Relaxed structures: amorphous Zr78Y22 oxide

A learned potential made each cell by melting and quenching, and DFT then relaxed it at 0 K.

A cell of the glass, with its volume free (O66Y8Zr27), relaxed in r2SCAN+rVV10:
101
Lattice="11.1347 0 0 0 11.1347 0 0 0 11.1347" pbc="T T T"
Zr 8.281 5.537 0.015
O 9.981 1.42 0.256
O 0.859 7.919 0.432
Y 2.196 9.783 0.353
O 0.823 4.222 0.475
Zr 2.853 4.657 0.531
Zr 5.487 7.22 0.48
Zr 8.229 9.248 0.7
O 6.353 5.323 0.906
O 7.494 2.847 1.058
Zr 0.171 6.085 1.222
O 6.153 9.212 1.174
O 4.225 10.891 1.263
O 4.116 3.423 1.446
O 1.947 1.063 1.459
O 9.318 5.338 1.678
Zr 8.717 1.329 1.781
O 2.121 5.899 1.948
Zr 3.701 1.557 2.277
O 8.798 8.13 2.329
Zr 6.109 3.865 2.373
O 4.765 7.354 2.371
O 8.47 10.56 2.383
O 2.503 9.268 2.545
Zr 4.671 9.486 2.763
O 5.754 1.945 2.88
O 10.985 6.686 3.116
O 9.386 2.268 3.35
Zr 8.936 6.288 3.505
O 7.632 4.524 3.586
Y 1.849 7.423 3.667
O 3.928 0.103 3.897
O 7.068 7.252 3.938
O 5.004 4.636 3.969
Zr 7.984 9.234 4
O 3.225 2.607 4.054
O 6.156 10.066 4.055
Y 1.828 10.659 4.295
Zr 5.213 6.607 4.426
O 4.119 8.44 4.603
O 0.79 1.245 4.812
Zr 8.696 3.284 4.908
O 3.046 6.079 4.887
O 0.674 8.965 4.926
Y 5.208 1.743 5.036
O 9.726 5.146 5.025
O 9.005 10.489 5.207
Zr 3.168 4.161 5.281
O 9.198 7.792 5.296
O 7.272 2.006 5.485
Zr 4.702 9.697 6.111
O 5.855 6.378 6.339
Zr 10.326 9.351 6.307
O 2.751 10.255 6.34
O 6.718 9.249 6.445
O 9.819 2.375 6.456
O 4.599 3.405 6.541
O 1.562 3.763 6.487
Zr 0.639 1.805 6.604
Y 7.662 0.221 6.81
Zr 9.43 6.25 6.791
O 5.32 0.462 6.852
O 8.108 4.463 6.959
O 0.209 10.974 7.388
O 10.748 7.758 7.582
O 2.36 1.448 7.703
O 4.434 8.493 7.727
Zr 5.552 4.984 7.756
O 8.995 9.968 7.836
O 10.65 5.038 7.91
O 3.481 5.383 7.94
Zr 6.657 8.104 8.109
Zr 9.35 3.43 8.189
O 8.172 6.858 8.194
Zr 2.126 10.591 8.251
Zr 1.5 4.427 8.462
Y 4.244 1.962 8.603
O 8.34 1.543 8.669
O 0.121 2.699 8.805
O 5.983 3.394 8.944
O 5.58 6.572 9.125
Zr 3.419 7.216 9.111
O 1.877 8.717 9.155
O 1.532 6.194 9.437
Y 9.889 11.132 9.439
O 6.627 9.503 9.498
O 3.72 10.964 9.46
Zr 11.125 7.756 9.653
O 2.66 3.362 9.868
O 8.41 3.959 9.918
O 0.958 11.105 10.043
Zr 7.187 2.221 10.264
O 5.369 1.435 10.452
O 9.787 9.207 10.489
O 10.11 6.292 10.562
O 4.125 8.621 10.736
Zr 5.391 10.53 10.681
O 3.869 6.104 10.841
Y 0.877 2.066 10.943
O 7.608 0.199 11.124
O 7.508 7.41 11.061

A cell of the glass, with its volume free (O66Y8Zr27), relaxed in r2SCAN+rVV10:
101
Lattice="10.8953 0 0 0 10.8953 0 0 0 10.8953" pbc="T T T"
O 8.742 0.874 0.142
O 10.307 9.451 0.141
Y 4.134 1.09 0.228
O 3.534 6.034 0.175
O 1.855 2.297 0.345
O 4.383 3.401 0.383
Zr 8.352 2.762 0.503
O 4.799 9.781 0.451
Zr 2.604 4.372 0.649
Zr 3.714 8.09 0.573
O 8.856 6.689 0.782
O 6.343 5.112 0.908
O 1.972 9.042 0.913
Zr 9.868 10.687 1.635
O 6.721 2.223 1.745
Zr 10.576 5.947 1.844
O 0.882 4.244 1.898
O 8.846 4.354 2.024
O 10.111 1.942 2.076
Zr 5.337 3.833 2.196
Zr 7.457 6.179 2.222
Zr 1.476 1.914 2.317
O 0.959 0.021 2.393
O 3.478 1.491 2.49
O 3.48 4.494 2.565
O 6.781 7.96 2.71
O 3.702 8.05 2.68
O 8.129 10.483 2.71
O 10.28 9.005 2.876
O 1.092 6.818 2.998
Zr 1.511 8.827 3.009
O 9.069 6.7 3.402
Zr 6.868 1.07 3.523
Zr 9.656 3.25 3.585
O 6.057 5.404 3.589
Zr 8.48 8.647 3.83
O 5.521 2.775 3.992
O 5.255 0.175 4.179
O 1.88 2.736 4.158
Y 2.202 5.05 4.229
Zr 5.014 7.532 4.253
O 10.747 4.677 4.373
O 7.979 2.655 4.464
Zr 3.864 1.702 4.628
O 10.34 1.786 4.924
O 1.349 9.184 4.936
O 3.447 6.592 5.067
O 6.885 8.449 5.143
O 7.665 0.118 5.235
O 4.45 8.993 5.527
Y 6.152 4.303 5.688
O 3.876 3.554 5.774
O 9.435 8.053 5.837
O 2.438 0.933 5.89
Zr 0.957 2.463 6.082
Y 10.48 6.018 6.079
Zr 5.985 10.15 6.247
Zr 8.73 1.499 6.315
O 8.379 5.417 6.335
O 5.77 6.462 6.262
O 1.469 4.437 6.459
O 5.027 1.118 6.637
Zr 0.237 9.232 6.616
Zr 7.488 7.243 6.804
O 7.445 2.998 6.998
O 1.19 7.261 7.037
O 10.022 10.87 6.966
Y 3.361 7.873 7.093
O 10.193 2.761 7.507
Zr 3.311 3.923 7.71
O 6.986 8.995 7.686
O 1.856 9.826 7.702
Zr 3.247 0.482 7.813
O 7.562 0.673 7.869
O 1.857 2.22 7.914
O 5.38 4.171 7.964
O 4.623 9.788 7.993
O 3.354 5.886 8.195
Zr 6.123 2.12 8.439
Y 8.699 4.319 8.362
O 10.272 5.95 8.43
O 10.457 8.714 8.677
O 4.079 2.184 8.841
O 7.671 6.378 8.873
Zr 1.372 6.308 9.007
Y 9.104 10.587 9.13
Zr 0.582 2.505 9.506
O 1.821 4.314 9.522
O 2.416 7.992 9.495
O 0.177 0.598 9.581
Zr 5.985 9.491 9.63
O 2.769 0.07 9.81
O 7.222 3.325 9.79
Y 5.51 5.531 9.774
O 5.95 0.682 9.903
Zr 9.264 7.421 9.884
Zr 1.229 9.647 9.921
O 5.221 7.656 9.959
O 7.907 8.952 10.074
O 9.868 3.506 10.202
O 0.386 6.504 10.877

A cell of the glass, with its volume free (O68Y8Zr28), relaxed in r2SCAN+rVV10:
104
Lattice="11.0394 0 0 0 11.0394 0 0 0 11.0394" pbc="T T T"
Y 1.713 2.877 0.347
Zr 5.406 4.409 0.265
O 2.357 9.282 0.338
O 0.256 0.36 0.355
Zr 0.297 9.157 0.446
Zr 7.796 10.334 0.532
Y 10.661 5.872 0.561
O 6.6 6.18 0.637
Zr 5.27 7.65 0.616
O 1.638 5.015 0.938
O 4.098 5.997 0.928
Zr 8.785 3.237 1.042
O 3.678 0.524 1.535
O 3.874 3.289 1.459
O 10.072 7.839 1.494
O 7.005 3.881 1.611
O 9.399 4.866 1.967
O 9.098 10.469 2.136
O 6.545 10.842 2.206
O 4.82 8.698 2.259
Zr 10.792 0.691 2.351
O 1.003 2.254 2.37
Y 2.787 9.602 2.501
O 0.51 9.766 2.522
Y 7.597 5.85 2.612
O 9.059 1.968 2.652
O 7.565 8.103 2.731
O 2.077 7.413 2.828
Y 3.151 5.334 2.859
Zr 3.943 1.933 3.075
Zr 9.455 8.735 3.196
O 5.87 2.265 3.502
Zr 7.559 0.962 3.583
O 5.471 5.331 3.669
Zr 6.102 9.158 3.825
O 2.908 3.359 4.004
O 10.156 6.8 4.031
O 3.016 0.327 4.125
O 10.853 0.665 4.394
Zr 1.044 7.453 4.53
O 7.984 10.163 4.523
O 8.178 4.878 4.602
Y 0.978 2.648 4.681
Zr 6.357 4.004 4.865
O 4.414 8.407 4.892
O 2.269 5.919 4.98
O 5.516 10.828 4.963
O 1.769 9.279 5.114
O 10.156 9.066 5.16
O 7.495 1.994 5.38
O 6.907 8.002 5.403
O 0.166 4.312 5.827
Zr 9.666 5.614 5.79
Zr 3.569 10.143 5.802
Zr 0.347 10.569 6.025
O 5.074 3.067 6.06
Zr 8.36 9.167 6.39
Zr 5.975 1.192 6.461
O 0.921 1.464 6.513
O 0.32 6.811 6.48
Zr 5.271 7.237 6.478
O 6.297 5.319 6.676
O 4.011 0.808 6.909
Zr 1.845 5.455 6.975
O 8.918 7.261 7.083
O 3.867 5.896 7.246
O 2.741 3.49 7.363
O 4.385 8.923 7.424
O 2.059 10.391 7.408
O 6.971 10.444 7.417
O 9.011 4.622 7.538
O 9.965 10.122 7.506
Zr 2.365 1.601 7.933
Zr 4.813 4.164 7.886
O 6.561 7.643 8.111
O 5.931 2.26 8.217
O 2.013 7.369 8.292
O 9.174 1.694 8.441
Y 10.763 7.646 8.527
Zr 7.762 5.913 8.571
O 0.719 5 8.741
Zr 10.249 3.577 8.929
Zr 5.859 9.43 8.912
O 0.599 1.96 9.148
Zr 2.633 9.128 9.14
O 6.153 4.918 9.317
O 0.656 9.7 9.392
Zr 10.317 0.29 9.508
Zr 7.429 1.966 9.475
O 4.186 10.448 9.517
O 9.311 6.355 9.727
O 3.803 4.33 9.785
O 3.056 1.741 9.902
O 4.216 7.832 9.935
O 8.333 3.705 10.003
O 6.527 0.126 10.074
Y 2.628 6.094 10.244
O 9.399 9.672 10.441
O 0.742 7.382 10.532
O 6.689 8.807 10.733
Zr 4.564 0.922 10.848
O 5.894 2.436 10.862
O 8.692 1.16 11.023
O 10.611 3.593 10.961

A cell of the glass, with its volume free (O68Y8Zr28), relaxed in r2SCAN+rVV10:
104
Lattice="11.1225 0 0 0 11.1225 0 0 0 11.1225" pbc="T T T"
O 8.032 1.869 0.209
O 5.404 2.132 0.289
O 1.629 1.39 0.479
Zr 2.939 5.088 0.482
O 9.075 9.911 0.649
O 7.559 6.903 0.896
O 0.936 9.846 0.884
O 1.03 3.993 1.005
Zr 3.537 1.871 1.31
Zr 5.729 7.634 1.303
O 10.492 7.668 1.345
O 6.438 11.094 1.294
O 9.537 3.841 1.442
Zr 2.224 8.356 1.404
Zr 10.849 5.631 1.458
O 1.752 6.401 1.551
Zr 11.11 2.399 1.832
Zr 6.78 2.075 1.855
O 3.766 3.913 1.986
O 4.1 8.726 2.193
O 3.255 11.051 2.226
O 10.563 0.498 2.391
O 6.667 3.99 2.526
Y 8.852 8.741 2.616
O 6.665 8.876 2.624
O 4.952 6.415 2.708
O 1.849 1.959 2.806
Zr 5.179 10.465 2.802
O 5.101 1.482 2.912
Zr 1.314 10.927 2.88
O 8.197 1.787 3.319
O 10.291 5.48 3.319
O 1.704 8.981 3.306
Zr 4.991 4.677 3.569
Y 8.614 3.991 3.704
O 10.594 2.785 3.842
Zr 9.708 0.932 4.428
O 9.081 10.141 4.352
O 9.702 7.619 4.479
Y 3.421 8.107 4.49
O 0.708 0.433 4.729
O 4.972 9.826 4.711
Y 1.695 2.67 4.807
O 1.48 4.816 4.832
O 3.765 3.602 4.903
O 6.364 4.262 5.137
Zr 10.972 6.031 5.268
O 4.252 6.201 5.278
O 1.622 7.187 5.57
O 9.235 4.717 5.783
Zr 9.388 8.853 6.026
O 8.872 1.8 6.143
O 2.779 9.54 6.086
O 6.005 0.988 6.151
O 3.345 1.243 6.298
Zr 5.092 2.852 6.257
Zr 2.836 5.383 6.381
Zr 4.482 10.665 6.455
O 0.407 2.293 6.626
O 7.796 7.708 6.749
O 11.055 9.778 6.742
Y 7.324 5.484 6.854
Y 1.351 0.322 7.002
O 10.582 7.247 7.035
O 8.084 10.246 7.046
O 0.5 4.944 7.108
Zr 9.974 3.284 7.213
Zr 1.335 8.334 7.323
Zr 7.483 1.057 7.634
O 6.654 3.349 7.579
O 4.011 4.028 7.578
O 2.837 6.895 7.834
O 5.276 9.5 7.97
Zr 7.216 8.865 8.349
O 8.887 5.176 8.447
O 2.213 9.87 8.456
O 5.698 1.259 8.82
O 8.891 2.066 8.782
Zr 11.04 5.831 8.834
O 6.37 6.83 8.778
O 1.665 1.301 8.973
O 10.768 3.683 9.141
Y 4.186 7.878 9.297
O 0.511 7.742 9.375
O 7.623 10.794 9.423
Y 5.344 3.318 9.507
O 8.744 8.083 9.563
O 10.82 10.498 9.798
O 1.591 5.145 9.929
Zr 1.296 2.876 10.081
Zr 7.809 6.269 10.139
Zr 1.922 10.733 10.293
Zr 9.062 3.502 10.444
O 7.164 4.343 10.391
Zr 5.744 11.117 10.515
Zr 9.218 0.376 10.574
O 3.288 3.277 10.601
O 5.763 8.978 10.631
O 9.83 5.641 10.713
Zr 10.384 8.688 10.695
O 2.872 8.834 10.724
O 3.795 0.257 10.778
O 10.521 2.007 10.945
O 4.372 6.415 11.051

A cell of the glass, with its volume free (O68Y8Zr28), relaxed in r2SCAN+rVV10:
104
Lattice="11.0151 0 0 0 11.0151 0 0 0 11.0151" pbc="T T T"
O 1.367 4.784 0.229
Y 5.932 10.602 0.233
O 8.23 10.885 0.264
O 10.322 6.749 0.531
Y 9.589 9.059 0.54
O 2.194 2.27 0.587
Zr 1.407 6.822 0.568
Y 7.93 5.856 0.851
Zr 2.111 10.115 0.885
O 9.382 2.104 1.004
O 3.617 5.98 1.202
Zr 0.395 1.725 1.29
O 6.308 1.463 1.364
O 6.374 4.351 1.352
O 3.892 10.937 1.37
O 2.74 8.331 1.482
Zr 2.612 4.087 1.648
O 8.406 7.701 2.03
O 0.074 8.782 2.152
O 1.304 0.203 2.348
Zr 8.157 0.85 2.269
O 4.31 2.965 2.266
O 6.148 9.909 2.281
O 9.321 5.137 2.441
O 1.106 6.171 2.589
O 0.881 3.296 2.664
Zr 4.743 1.054 2.811
O 5.832 6.714 2.823
Zr 3.791 7.329 2.938
Zr 10.147 6.947 3.023
O 8.778 10.046 2.998
O 8.032 2.757 3.123
O 10.16 1.255 3.177
Zr 5.526 4.666 3.152
Zr 9.931 3.511 3.428
Zr 6.967 8.542 3.42
O 3.521 5.255 3.509
Zr 10.825 10.295 3.632
O 6.554 0.962 3.93
O 7.212 4.785 4.328
O 2.407 7.507 4.43
O 4.915 8.4 4.39
O 4.035 0.494 4.586
O 10.761 5.021 4.591
Zr 1.732 5.587 4.597
O 5.217 3.219 4.713
O 8.279 7.209 4.701
O 10.66 8.274 4.676
O 1.434 10.306 4.872
Zr 7.231 2.74 4.979
O 6.994 9.565 5.3
O 9.228 3.04 5.429
O 9.805 10.648 5.556
Zr 5.778 0.145 5.736
O 2.617 4.207 5.916
Y 2.263 1.033 6.023
O 5.211 5.933 5.978
Zr 7.326 5.872 6.001
Zr 1.341 8.611 6.002
Y 8.977 8.743 6.176
O 0.401 2.077 6.308
O 0.969 6.387 6.341
O 7.44 1.214 6.423
Zr 4.954 8.014 6.389
Zr 4.518 3.76 6.649
Zr 9.611 1.251 6.678
Y 10.757 4.247 6.748
O 4.503 1.671 6.939
O 6.713 3.947 6.873
O 3.056 7.97 6.9
O 7.047 7.687 7.134
O 4.764 10.024 7.053
O 8.926 5.518 7.322
O 1.902 10.328 7.383
O 10.875 8.55 7.593
Y 2.527 6.082 7.859
O 9.358 2.734 8.197
O 3.684 4.362 8.403
O 9.938 0.124 8.464
O 2.42 1.693 8.494
O 4.925 6.94 8.509
Zr 3.893 0.235 8.631
O 0.798 4.775 8.6
Zr 7.804 3.994 8.694
Zr 0.651 10.025 8.961
Y 10.168 6.654 9.216
Zr 6.592 7.951 9.19
O 5.68 9.65 9.382
Zr 1.912 3.268 9.696
O 6.065 4.472 9.663
O 8.587 8.129 9.694
O 2.636 6.696 9.917
O 2.588 10.307 9.919
O 4.925 1.22 10.004
Zr 9.334 1.447 10.041
O 7.492 2.376 9.959
O 8.722 5.21 9.951
O 0.104 2.388 10.202
O 0.573 8.419 10.232
Zr 4.506 5.822 10.269
O 3.822 3.876 10.822
O 6.128 6.988 10.899
Zr 5.672 2.912 11.001
O 0.087 10.882 11.002

A cell of the glass, with its volume free (O68Y8Zr28), relaxed in r2SCAN+rVV10:
104
Lattice="11.2163 0 0 0 11.2163 0 0 0 11.2163" pbc="T T T"
O 2.381 3.829 0.209
O 8.689 2.867 0.258
Zr 4.38 0.044 0.426
Zr 1.581 1.943 0.359
O 2.962 9.792 0.525
O 5.483 1.81 0.632
Zr 5.365 6.608 0.554
O 9.393 8.334 0.628
O 0.327 0.354 0.831
O 9.892 5.307 0.756
Zr 7.659 9.254 0.95
O 4.735 4.846 1.233
O 1.241 6.046 1.246
O 3.618 7.311 1.28
O 0.783 8.742 1.449
O 2.852 0.922 1.618
O 5.776 10.381 1.581
Y 7.228 1.152 1.717
O 0.363 2.961 1.776
Zr 10.708 7.143 1.788
O 6.446 7.759 1.757
Zr 9.669 3.687 1.957
Zr 1.62 10.482 2.037
Y 2.912 5.291 2.442
O 8.45 10.422 2.391
O 9.181 1.76 2.711
O 9.039 6.958 2.932
O 7.965 4.297 3.056
Y 4.921 8.657 3.295
O 2.977 9.789 3.449
O 0.552 0.284 3.586
O 2.435 3.414 3.703
O 0.393 7.151 3.709
O 6.753 1.828 3.769
Zr 0.527 2.418 3.927
Zr 9.689 11.047 3.854
O 10.322 3.861 3.974
O 4.008 6.494 3.954
Zr 7.993 6.045 4.253
Zr 8.407 2.819 4.559
O 5.995 10.125 4.572
O 6.449 7.26 4.789
O 9.862 9.309 4.816
O 10.04 1.526 5.078
O 3.863 0.829 5.217
Zr 6.036 0.769 5.336
O 8.171 11.18 5.3
Zr 2.911 10.203 5.424
Zr 3.268 2.914 5.527
Zr 11.055 7.757 5.471
O 8.015 4.508 5.73
O 4.128 8.688 5.656
O 1.231 2.511 5.782
O 5.278 2.901 5.833
Zr 4.626 6.64 5.838
O 9.121 6.926 5.788
Y 7.696 9.038 5.802
O 1.2 9.289 6.06
O 3.341 4.9 6.254
O 7.609 2.09 6.385
O 0.475 6.024 6.604
Zr 9.232 0.853 7.006
O 10.203 2.914 7.29
Zr 6.486 3.659 7.295
Y 9.678 5.116 7.28
O 5.98 5.694 7.32
O 5.883 0.246 7.427
O 2.908 2.238 7.499
O 3.514 7.141 7.489
O 0.014 0.436 7.568
O 6.285 8.548 7.637
O 8.546 10.082 7.591
O 2.959 10.687 7.583
Zr 2.119 5.743 7.686
Zr 0.783 2.381 7.879
O 10.838 8.23 7.873
Zr 0.808 9.813 8.128
Zr 4.213 1.071 8.385
Y 4.159 8.977 8.419
O 8.021 4.022 8.523
O 1.537 4.133 8.694
O 5.331 2.84 8.79
Zr 6.695 6.97 8.829
O 8.438 1.038 8.876
O 8.692 6.604 8.855
Zr 7.199 10.617 9.013
O 10.405 4.768 9.448
O 2.126 8.929 9.39
Zr 9.799 8.21 9.704
O 10.614 10.071 9.713
O 5.103 10.688 9.737
O 2.321 6.255 9.828
O 0.371 2.024 9.933
O 5.048 7.531 9.972
O 7.621 8.735 10.001
O 3.304 1.443 10.242
Zr 8.613 4.587 10.321
O 6.76 5.56 10.545
Y 9.891 0.747 10.602
Zr 0.853 5.104 10.589
O 0.082 7.184 10.603
Y 4.529 3.389 10.817
O 7.831 11.057 11.072
Zr 2.08 7.944 11.209
